Relaxed structures from a DFT study of the aqueous cleavage of the Si-O bond of SiF3-OSi(OH)F2 (a cluster model of SiO2) by water; 3 further explicit waters

They can include metastable forms and fragments. Learned potentials proposed many of the starting structures.

The reactants' complex (5 F, 9 H, 6 O and 2 Si atoms, singlet), relaxed in B3LYP-D4 in a continuum of water:
22
pbc="F F F"
O -1.254 0.842 1.117
Si -1.35 1.277 -0.409
F -2.317 2.532 -0.581
F -1.972 0.133 -1.329
O 0.068 1.721 -1.038
Si 1.412 1.605 -1.877
F 2.729 1.619 -1.003
F 1.436 0.431 -2.936
F 1.528 2.927 -2.758
O -0.521 -2.715 -0.056
O -1.918 -1.48 1.883
O 1.374 0.336 2.094
O 1.399 -0.777 -0.406
H -1.579 -0.083 1.448
H 0.168 -2.027 -0.241
H -1.03 -2.791 -0.877
H -2.866 -1.665 1.798
H -1.47 -2.025 1.178
H 1.933 1.124 2.185
H 0.476 0.682 1.92
H 1.528 -0.44 0.515
H 2.227 -1.228 -0.63

The products' complex (5 F, 9 H, 6 O and 2 Si atoms, singlet), relaxed in B3LYP-D4 in a continuum of water:
22
pbc="F F F"
O 1.835 -2.377 -0.638
Si 1.402 -2.084 0.879
F 0.036 -2.831 1.25
F 2.473 -2.779 1.838
O 1.236 -0.529 1.263
Si 0.32 1.087 -1.861
F 1.09 -0.408 -2.241
F -0.446 2.542 -1.508
F 0.674 1.609 -3.364
O -1.06 0.521 2.385
O -1.125 0.272 -1.581
O 1.433 1.292 -0.622
O -2.592 0.773 0.444
H 1.599 -1.715 -1.33
H -0.222 0.112 2.062
H -1.948 0.668 1.291
H -1.415 -0.09 3.051
H -1.107 -0.686 -1.73
H 1.401 0.182 0.573
H 1.362 2.146 -0.167
H -2.912 1.693 0.41
H -2.032 0.601 -0.403

An intermediate (5 F, 9 H, 6 O and 2 Si atoms, singlet), relaxed in B3LYP-D4 in a continuum of water:
22
pbc="F F F"
O 0.902 0.997 1.698
Si -0.661 1.203 1.98
F -0.982 0.99 3.536
F -0.971 2.753 1.739
O -1.676 0.263 1.177
Si -2.13 -0.085 -0.389
F -3.122 -1.343 0.14
F -1.15 1.191 -0.99
F -3.435 0.688 -0.996
O 1.471 1.511 -1.694
O -1.225 -1.149 -1.326
O 1.94 -1.418 1.097
O 1.348 -1.017 -1.428
H 1.289 0.101 1.52
H 1.639 -1.223 -0.484
H 1.593 1.818 -2.607
H -1.526 -2.07 -1.279
H 0.33 -1.116 -1.433
H 2.874 -1.545 1.331
H 1.466 -2.171 1.489
H 1.509 -0.006 -1.579
H 0.516 1.626 -1.501

An intermediate (5 F, 9 H, 6 O and 2 Si atoms, singlet), relaxed in B3LYP-D4 in a continuum of water:
22
pbc="F F F"
O 1.501 1.486 1.78
Si 2.18 0.498 0.7
F 2.924 -0.695 1.476
F 3.394 1.295 0.022
O 1.181 -0.121 -0.353
Si 0.383 -0.02 -1.855
F -0.684 0.042 -3.148
F 1.287 1.259 -2.423
F 1.331 -1.177 -2.588
O -1.044 -1.689 1.422
O -0.802 1.244 -1.044
O -0.742 -1.392 -1.188
O -1.149 1.031 1.54
H 0.513 1.438 1.842
H -1.887 1.467 1.993
H -0.254 -2.055 1.855
H -1.629 1.411 -1.526
H -1.014 1.186 -0.06
H -0.845 -1.515 -0.195
H -1.618 -1.475 -1.601
H -1.253 0.058 1.677
H -1.773 -2.278 1.674

An intermediate (5 F, 9 H, 6 O and 2 Si atoms, singlet), relaxed in B3LYP-D4 in a continuum of water:
22
pbc="F F F"
O -0.979 -0.992 -1.932
Si -1.524 -1.563 -0.542
F -2.979 -2.154 -0.832
F -0.658 -2.82 -0.055
O -1.619 -0.533 0.665
Si -1.299 0.423 1.953
F -2.668 -0.006 2.794
F -1.798 1.967 1.87
F -0.35 -0.19 3.122
O 1.415 0.114 -1.997
O 0.269 1.051 1.21
O 2.127 -0.713 0.54
O 0.209 2.377 -1.002
H -0.067 -0.581 -2.006
H 0.652 1.688 -1.549
H 2.011 -0.088 -2.735
H 0.989 0.376 1.033
H -0.684 2.464 -1.372
H 1.907 -1.641 0.729
H 3.009 -0.574 0.92
H 0.19 1.618 0.364
H 1.849 -0.223 -1.178

An intermediate (5 F, 9 H, 6 O and 2 Si atoms, singlet), relaxed in B3LYP-D4 in a continuum of water:
22
pbc="F F F"
O -1.459 0.143 2.541
Si -1.853 1.19 1.409
F -3.378 1.047 0.957
F -1.748 2.669 1.986
O -0.978 1.052 0.029
Si 0.987 1.098 -0.205
F 0.963 1.712 1.294
F 0.658 2.121 -1.409
F 2.623 1.262 -0.361
O -2.176 0.444 -2.061
O 0.89 -0.511 -0.436
O -0.25 -1.982 1.645
O 3.092 -1.89 -1.004
H -0.999 -0.72 2.276
H -1.953 1.051 -2.788
H -1.899 -0.436 -2.367
H 1.738 -0.987 -0.67
H 3.687 -1.445 -1.629
H 0.458 -2.3 2.227
H 0.211 -1.585 0.87
H 2.871 -2.733 -1.432
H -1.487 0.798 -0.872
